Relaxed surfaces of MgAl2Cu (Cmcm)

Miller indices refer to the conventional cell with roughly a = 4.0 Å, b = 9.2 Å, c = 7.1 Å. A slab's termination, or an adsorbate's site, needn't be the most stable one. Unless it was free, the lattice is the bulk crystal's, which may come from another functional.

A (010) slab (8 Al, 4 Cu and 4 Mg atoms), relaxed in RPBE:
16
Lattice="4.0582 0 0 0 7.1727 0 0 0 22.479" pbc="T T F"
Mg 0 5.38 7.263
Al 2.029 0.424 7.972
Al 2.029 3.162 7.972
Cu 0 1.793 8.578
Cu 2.029 5.38 9.141
Al 0 3.967 9.895
Al 0 6.792 9.895
Mg 2.029 1.793 10.653
Mg 2.029 5.38 11.826
Al 0 0.381 12.584
Al 0 3.206 12.584
Cu 2.029 1.793 13.338
Cu 0 5.38 13.901
Al 2.029 4.01 14.507
Al 2.029 6.749 14.507
Mg 0 1.793 15.216

A (010) slab with Cl added as an adsorbate (16 Al, 1 Cl, 8 Cu and 8 Mg atoms), relaxed in RPBE with the first 16 atoms held:
33
Lattice="-8.1164 0 0 -4.0582 -7.1727 0 0 0 22.479" pbc="T T F"
Mg -8.116 -1.793 6.013
Mg -4.058 -1.793 6.013
Al -10.146 -6.749 6.722
Al -6.087 -6.749 6.722
Al -10.146 -4.01 6.722
Al -6.087 -4.01 6.722
Cu -8.116 -5.38 7.328
Cu -4.058 -5.38 7.328
Cu -6.087 -1.793 7.891
Cu -2.029 -1.793 7.891
Al -8.116 -3.206 8.645
Al -4.058 -3.206 8.645
Al -8.116 -0.381 8.645
Al -4.058 -0.381 8.645
Mg -10.146 -5.38 9.403
Mg -6.087 -5.38 9.403
Mg -2.029 -1.84 10.53
Mg -6.087 -1.746 10.53
Al -8.147 -6.773 11.331
Al -4.028 -6.773 11.331
Al -8.147 -3.986 11.331
Al -4.028 -3.986 11.331
Cu -6.087 -5.38 12.038
Cu -10.146 -5.38 12.274
Cu -8.116 -1.793 12.611
Cu -4.058 -1.793 12.611
Al -6.087 -3.117 13.079
Al -2.029 -0.47 13.079
Al -2.029 -3.147 13.282
Al -6.087 -0.439 13.282
Mg -7.86 -5.38 14.106
Mg -4.315 -5.38 14.106
Cl -6.087 -5.38 15.935

A (010) slab with Cl added as an adsorbate (16 Al, 1 Cl, 8 Cu and 8 Mg atoms), relaxed in RPBE with the first 16 atoms held:
33
Lattice="-8.1164 0 0 -4.0582 -7.1727 0 0 0 22.479" pbc="T T F"
Mg -8.116 -1.793 6.013
Mg -4.058 -1.793 6.013
Al -10.146 -6.749 6.722
Al -6.087 -6.749 6.722
Al -10.146 -4.01 6.722
Al -6.087 -4.01 6.722
Cu -8.116 -5.38 7.328
Cu -4.058 -5.38 7.328
Cu -6.087 -1.793 7.891
Cu -2.029 -1.793 7.891
Al -8.116 -3.206 8.645
Al -4.058 -3.206 8.645
Al -8.116 -0.381 8.645
Al -4.058 -0.381 8.645
Mg -10.146 -5.38 9.403
Mg -6.087 -5.38 9.403
Mg -6.116 -1.769 10.554
Mg -2.027 -1.782 10.561
Al -4.074 -6.801 11.338
Al -4.063 -3.979 11.274
Al -8.133 -3.946 11.313
Al -8.117 -6.765 11.352
Cu -10.145 -5.379 12.102
Cu -6.089 -5.393 12.094
Cu -4.088 -1.8 12.561
Cu -8.167 -1.789 12.729
Al -6.078 -3.154 13.213
Al -2.085 -3.143 13.244
Al -6.119 -0.432 13.224
Al -2.112 -0.416 13.321
Mg -4.043 -5.315 13.934
Mg -8.131 -5.253 13.997
Cl -6.907 -6.774 15.529

A (010) slab with Cl added as an adsorbate (16 Al, 1 Cl, 8 Cu and 8 Mg atoms), relaxed in RPBE with the first 16 atoms held:
33
Lattice="-8.1164 0 0 -4.0582 -7.1727 0 0 0 22.479" pbc="T T F"
Mg -8.116 -1.793 6.013
Mg -4.058 -1.793 6.013
Al -10.146 -6.749 6.722
Al -6.087 -6.749 6.722
Al -10.146 -4.01 6.722
Al -6.087 -4.01 6.722
Cu -8.116 -5.38 7.328
Cu -4.058 -5.38 7.328
Cu -6.087 -1.793 7.891
Cu -2.029 -1.793 7.891
Al -8.116 -3.206 8.645
Al -4.058 -3.206 8.645
Al -8.116 -0.381 8.645
Al -4.058 -0.381 8.645
Mg -10.146 -5.38 9.403
Mg -6.087 -5.38 9.403
Mg -2.029 -1.824 10.549
Mg -6.087 -1.773 10.565
Al -8.128 -3.975 11.3
Al -4.046 -3.975 11.3
Al -8.119 -6.791 11.351
Al -4.056 -6.791 11.351
Cu -6.087 -5.394 12.049
Cu -10.146 -5.389 12.153
Cu -8.122 -1.807 12.649
Cu -4.053 -1.807 12.649
Al -6.087 -3.165 13.203
Al -2.029 -0.452 13.225
Al -2.029 -3.166 13.267
Al -6.087 -0.438 13.273
Mg -8.036 -5.337 13.986
Mg -4.139 -5.337 13.986
Cl -6.087 -6.612 15.496

A (010) slab with Cl added as an adsorbate (16 Al, 1 Cl, 8 Cu and 8 Mg atoms), relaxed in RPBE with the first 16 atoms held:
33
Lattice="-8.1164 0 0 -4.0582 -7.1727 0 0 0 22.479" pbc="T T F"
Mg -8.116 -1.793 6.013
Mg -4.058 -1.793 6.013
Al -10.146 -6.749 6.722
Al -6.087 -6.749 6.722
Al -10.146 -4.01 6.722
Al -6.087 -4.01 6.722
Cu -8.116 -5.38 7.328
Cu -4.058 -5.38 7.328
Cu -6.087 -1.793 7.891
Cu -2.029 -1.793 7.891
Al -8.116 -3.206 8.645
Al -4.058 -3.206 8.645
Al -8.116 -0.381 8.645
Al -4.058 -0.381 8.645
Mg -10.146 -5.38 9.403
Mg -6.087 -5.38 9.403
Mg -6.087 -1.793 10.542
Mg -2.029 -1.793 10.542
Al -8.116 -6.798 11.296
Al -4.058 -6.768 11.338
Al -8.116 -3.961 11.296
Al -4.058 -3.991 11.338
Cu -10.139 -5.38 12.14
Cu -6.093 -5.38 12.14
Cu -8.116 -1.762 12.609
Cu -4.058 -1.825 12.609
Al -6.124 -3.137 13.203
Al -1.992 -3.137 13.203
Al -6.05 -0.449 13.203
Al -2.066 -0.449 13.203
Mg -8.116 -5.38 13.974
Mg -4.058 -5.38 14.097
Cl -4.058 -5.38 16.348

A (010) slab with OH added as an adsorbate (16 Al, 8 Cu, 1 H, 8 Mg and 1 O atoms), relaxed in RPBE with the first 16 atoms held:
34
Lattice="-8.1164 0 0 -4.0582 -7.1727 0 0 0 22.479" pbc="T T F"
Mg -8.116 -1.793 6.013
Mg -4.058 -1.793 6.013
Al -10.146 -6.749 6.722
Al -6.087 -6.749 6.722
Al -10.146 -4.01 6.722
Al -6.087 -4.01 6.722
Cu -8.116 -5.38 7.328
Cu -4.058 -5.38 7.328
Cu -6.087 -1.793 7.891
Cu -2.029 -1.793 7.891
Al -8.116 -3.206 8.645
Al -4.058 -3.206 8.645
Al -8.116 -0.381 8.645
Al -4.058 -0.381 8.645
Mg -10.146 -5.38 9.403
Mg -6.087 -5.38 9.403
Mg -6.13 -1.78 10.559
Mg -2.032 -1.78 10.577
Al -8.124 -6.781 11.33
Al -4.077 -6.799 11.346
Al -4.064 -3.987 11.272
Al -8.142 -3.949 11.33
Cu -10.139 -5.38 12.096
Cu -6.09 -5.395 12.072
Cu -4.107 -1.822 12.561
Cu -8.187 -1.773 12.743
Al -6.11 -3.171 13.228
Al -6.132 -0.436 13.23
Al -2.078 -3.149 13.262
Al -2.15 -0.399 13.351
Mg -4.028 -5.295 13.924
Mg -8.098 -5.357 14
O -6.956 -6.814 14.933
H -3.318 -0.311 15.501

A (010) slab with OH added as an adsorbate (16 Al, 8 Cu, 1 H, 8 Mg and 1 O atoms), relaxed in RPBE with the first 16 atoms held:
34
Lattice="-8.1164 0 0 -4.0582 -7.1727 0 0 0 22.479" pbc="T T F"
Mg -8.116 -1.793 6.013
Mg -4.058 -1.793 6.013
Al -10.146 -6.749 6.722
Al -6.087 -6.749 6.722
Al -10.146 -4.01 6.722
Al -6.087 -4.01 6.722
Cu -8.116 -5.38 7.328
Cu -4.058 -5.38 7.328
Cu -6.087 -1.793 7.891
Cu -2.029 -1.793 7.891
Al -8.116 -3.206 8.645
Al -4.058 -3.206 8.645
Al -8.116 -0.381 8.645
Al -4.058 -0.381 8.645
Mg -10.146 -5.38 9.403
Mg -6.087 -5.38 9.403
Mg -6.087 -1.78 10.578
Mg -2.029 -1.83 10.559
Al -8.139 -3.975 11.316
Al -4.035 -3.975 11.316
Al -8.125 -6.794 11.35
Al -4.05 -6.794 11.35
Cu -6.087 -5.381 11.984
Cu -10.146 -5.39 12.175
Cu -8.12 -1.805 12.664
Cu -4.055 -1.805 12.664
Al -6.087 -3.175 13.219
Al -2.029 -0.45 13.215
Al -2.029 -3.179 13.299
Al -6.087 -0.432 13.313
Mg -7.94 -5.41 14.001
Mg -4.235 -5.41 14.001
O -6.087 -6.601 14.861
H -6.087 -7.165 15.661

A (010) slab with OH added as an adsorbate (16 Al, 8 Cu, 1 H, 8 Mg and 1 O atoms), relaxed in RPBE with the first 16 atoms held:
34
Lattice="-8.1164 0 0 -4.0582 -7.1727 0 0 0 22.479" pbc="T T F"
Mg -8.116 -1.793 6.013
Mg -4.058 -1.793 6.013
Al -10.146 -6.749 6.722
Al -6.087 -6.749 6.722
Al -10.146 -4.01 6.722
Al -6.087 -4.01 6.722
Cu -8.116 -5.38 7.328
Cu -4.058 -5.38 7.328
Cu -6.087 -1.793 7.891
Cu -2.029 -1.793 7.891
Al -8.116 -3.206 8.645
Al -4.058 -3.206 8.645
Al -8.116 -0.381 8.645
Al -4.058 -0.381 8.645
Mg -10.146 -5.38 9.403
Mg -6.087 -5.38 9.403
Mg -6.038 -1.755 10.563
Mg -2.079 -1.755 10.563
Al -8.116 -6.817 11.297
Al -4.058 -6.722 11.302
Al -8.116 -4.059 11.281
Al -4.058 -3.874 11.345
Cu -10.158 -5.393 12.112
Cu -6.075 -5.393 12.112
Cu -8.116 -1.847 12.348
Cu -4.058 -1.665 12.927
Al -6.171 -3.131 13.229
Al -1.945 -3.131 13.229
Al -6.35 -0.393 13.365
Al -1.766 -0.393 13.365
Mg -8.116 -5.633 13.93
Mg -4.058 -5.027 14.006
O -4.058 -6.923 14.718
H -8.116 -0.067 15.639

A (130) slab (16 Al, 8 Cu and 8 Mg atoms), relaxed in RPBE:
32
Lattice="7.1727 0 0 0 7.6838 0 0 0 23.4363" pbc="T T F"
Cu 5.38 6.336 7.324
Mg 5.38 3.63 7.603
Al 4.03 0.7 7.903
Al 6.729 0.7 7.903
Al 0.427 5.582 8.136
Al 3.159 5.582 8.136
Mg 1.793 2.841 8.329
Cu 1.793 0.025 8.739
Cu 5.38 1.944 9.707
Mg 5.38 6.771 10.077
Al 3.998 3.999 10.336
Al 6.761 3.999 10.336
Al 0.405 1.171 10.641
Al 3.182 1.171 10.641
Mg 1.793 6.067 10.902
Cu 1.793 3.23 11.226
Cu 5.38 5.161 12.211
Mg 5.38 2.324 12.534
Al 3.991 7.22 12.796
Al 6.768 7.22 12.796
Al 0.411 4.392 13.1
Al 3.175 4.392 13.1
Mg 1.793 1.62 13.359
Cu 1.793 6.448 13.73
Cu 5.38 0.683 14.697
Mg 5.38 5.551 15.107
Al 4.013 2.81 15.3
Al 6.746 2.81 15.3
Al 0.443 0.008 15.533
Al 3.143 0.008 15.533
Mg 1.793 4.761 15.833
Cu 1.793 2.056 16.112

A (130) slab with Cl added as an adsorbate (16 Al, 1 Cl, 8 Cu and 8 Mg atoms), relaxed in RPBE with the first 16 atoms held:
33
Lattice="7.1727 0 0 0 7.6838 0 0 0 23.4363" pbc="T T F"
Cu 5.38 6.336 6.074
Mg 5.38 3.63 6.353
Al 4.03 0.7 6.653
Al 6.729 0.7 6.653
Al 0.427 5.582 6.886
Al 3.159 5.582 6.886
Mg 1.793 2.841 7.079
Cu 1.793 0.025 7.489
Cu 5.38 1.944 8.457
Mg 5.38 6.771 8.827
Al 3.998 3.999 9.086
Al 6.761 3.999 9.086
Al 0.405 1.171 9.391
Al 3.182 1.171 9.391
Mg 1.793 6.067 9.652
Cu 1.793 3.23 9.976
Cu 5.385 5.153 10.956
Mg 5.398 2.316 11.265
Al 3.98 7.218 11.524
Al 6.782 7.189 11.594
Al 3.175 4.394 11.843
Al 0.412 4.402 11.882
Mg 1.801 1.608 12.085
Cu 1.804 6.439 12.553
Cu 5.411 0.68 13.409
Mg 5.302 5.528 13.846
Al 4.024 2.806 14.012
Al 6.75 2.76 14.019
Al 3.19 0.042 14.242
Al 0.45 0.029 14.352
Mg 1.77 4.762 14.69
Cu 1.814 2.072 14.828
Cl 0.147 6.16 16.139

A (130) slab with Cl added as an adsorbate (16 Al, 1 Cl, 8 Cu and 8 Mg atoms), relaxed in RPBE with the first 16 atoms held:
33
Lattice="7.1727 0 0 0 7.6838 0 0 0 23.4363" pbc="T T F"
Cu 5.38 6.336 6.074
Mg 5.38 3.63 6.353
Al 4.03 0.7 6.653
Al 6.729 0.7 6.653
Al 0.427 5.582 6.886
Al 3.159 5.582 6.886
Mg 1.793 2.841 7.079
Cu 1.793 0.025 7.489
Cu 5.38 1.944 8.457
Mg 5.38 6.771 8.827
Al 3.998 3.999 9.086
Al 6.761 3.999 9.086
Al 0.405 1.171 9.391
Al 3.182 1.171 9.391
Mg 1.793 6.067 9.652
Cu 1.793 3.23 9.976
Cu 5.38 5.145 10.97
Mg 5.38 2.313 11.238
Al 3.984 7.212 11.541
Al 6.775 7.212 11.541
Al 0.416 4.41 11.857
Al 3.17 4.41 11.857
Mg 1.793 1.638 12.133
Cu 1.793 6.466 12.503
Cu 5.38 0.665 13.41
Al 4.029 2.778 13.938
Al 6.73 2.778 13.938
Mg 5.38 5.533 13.857
Al 0.431 0.04 14.279
Al 3.155 0.04 14.279
Mg 1.793 4.876 14.68
Cu 1.793 2.059 14.98
Cl 1.793 3.695 16.753

A (130) slab with Cl added as an adsorbate (16 Al, 1 Cl, 8 Cu and 8 Mg atoms), relaxed in RPBE with the first 16 atoms held:
33
Lattice="7.1727 0 0 0 7.6838 0 0 0 23.4363" pbc="T T F"
Cu 5.38 6.336 6.074
Mg 5.38 3.63 6.353
Al 4.03 0.7 6.653
Al 6.729 0.7 6.653
Al 0.427 5.582 6.886
Al 3.159 5.582 6.886
Mg 1.793 2.841 7.079
Cu 1.793 0.025 7.489
Cu 5.38 1.944 8.457
Mg 5.38 6.771 8.827
Al 3.998 3.999 9.086
Al 6.761 3.999 9.086
Al 0.405 1.171 9.391
Al 3.182 1.171 9.391
Mg 1.793 6.067 9.652
Cu 1.793 3.23 9.976
Cu 5.38 5.151 10.958
Mg 5.38 2.312 11.295
Al 3.975 7.205 11.543
Al 6.784 7.205 11.543
Al 0.418 4.394 11.868
Al 3.169 4.394 11.868
Mg 1.793 1.603 12.083
Cu 1.793 6.425 12.564
Cu 5.38 0.647 13.465
Mg 5.38 5.526 13.794
Al 4.013 2.79 14.041
Al 6.746 2.79 14.041
Al 0.438 0.025 14.288
Al 3.149 0.025 14.288
Cu 1.793 2.069 14.809
Mg 1.793 4.759 14.804
Cl 1.793 6.309 16.608

A (130) slab with OH added as an adsorbate (16 Al, 8 Cu, 1 H, 8 Mg and 1 O atoms), relaxed in RPBE with the first 16 atoms held:
34
Lattice="7.1727 0 0 0 7.6838 0 0 0 23.4363" pbc="T T F"
Cu 5.38 6.336 6.074
Mg 5.38 3.63 6.353
Al 4.03 0.7 6.653
Al 6.729 0.7 6.653
Al 0.427 5.582 6.886
Al 3.159 5.582 6.886
Mg 1.793 2.841 7.079
Cu 1.793 0.025 7.489
Cu 5.38 1.944 8.457
Mg 5.38 6.771 8.827
Al 3.998 3.999 9.086
Al 6.761 3.999 9.086
Al 0.405 1.171 9.391
Al 3.182 1.171 9.391
Mg 1.793 6.067 9.652
Cu 1.793 3.23 9.976
Cu 5.386 5.151 10.961
Mg 5.373 2.326 11.254
Al 3.987 7.206 11.527
Al 6.769 7.207 11.578
Al 0.412 4.39 11.855
Al 3.179 4.412 11.862
Mg 1.839 1.617 12.093
Cu 1.799 6.456 12.489
Cu 5.366 0.7 13.384
Mg 5.425 5.538 13.928
Al 6.731 2.721 14.002
Al 4 2.831 14.028
Al 0.439 0.011 14.28
Al 3.176 0.003 14.262
Mg 1.647 4.782 14.636
Cu 1.79 2.054 14.847
O 7.172 6.107 15.306
H 6.908 6.239 16.235

A (130) slab with OH added as an adsorbate (16 Al, 8 Cu, 1 H, 8 Mg and 1 O atoms), relaxed in RPBE with the first 16 atoms held:
34
Lattice="7.1727 0 0 0 7.6838 0 0 0 23.4363" pbc="T T F"
Cu 5.38 6.336 6.074
Mg 5.38 3.63 6.353
Al 4.03 0.7 6.653
Al 6.729 0.7 6.653
Al 0.427 5.582 6.886
Al 3.159 5.582 6.886
Mg 1.793 2.841 7.079
Cu 1.793 0.025 7.489
Cu 5.38 1.944 8.457
Mg 5.38 6.771 8.827
Al 3.998 3.999 9.086
Al 6.761 3.999 9.086
Al 0.405 1.171 9.391
Al 3.182 1.171 9.391
Mg 1.793 6.067 9.652
Cu 1.793 3.23 9.976
Cu 5.38 5.162 10.959
Mg 5.379 2.339 11.27
Al 3.988 7.222 11.531
Al 6.771 7.222 11.531
Al 0.403 4.39 11.844
Al 3.183 4.39 11.845
Mg 1.794 1.563 12.074
Cu 1.793 6.431 12.462
Cu 5.379 0.713 13.402
Mg 5.38 5.68 13.806
Al 3.953 2.726 13.966
Al 6.807 2.726 13.965
Al 0.437 7.667 14.299
Al 3.149 7.667 14.299
Mg 1.794 4.768 14.573
Cu 1.793 2.06 14.858
O 5.38 3.862 14.901
H 5.382 3.864 15.878
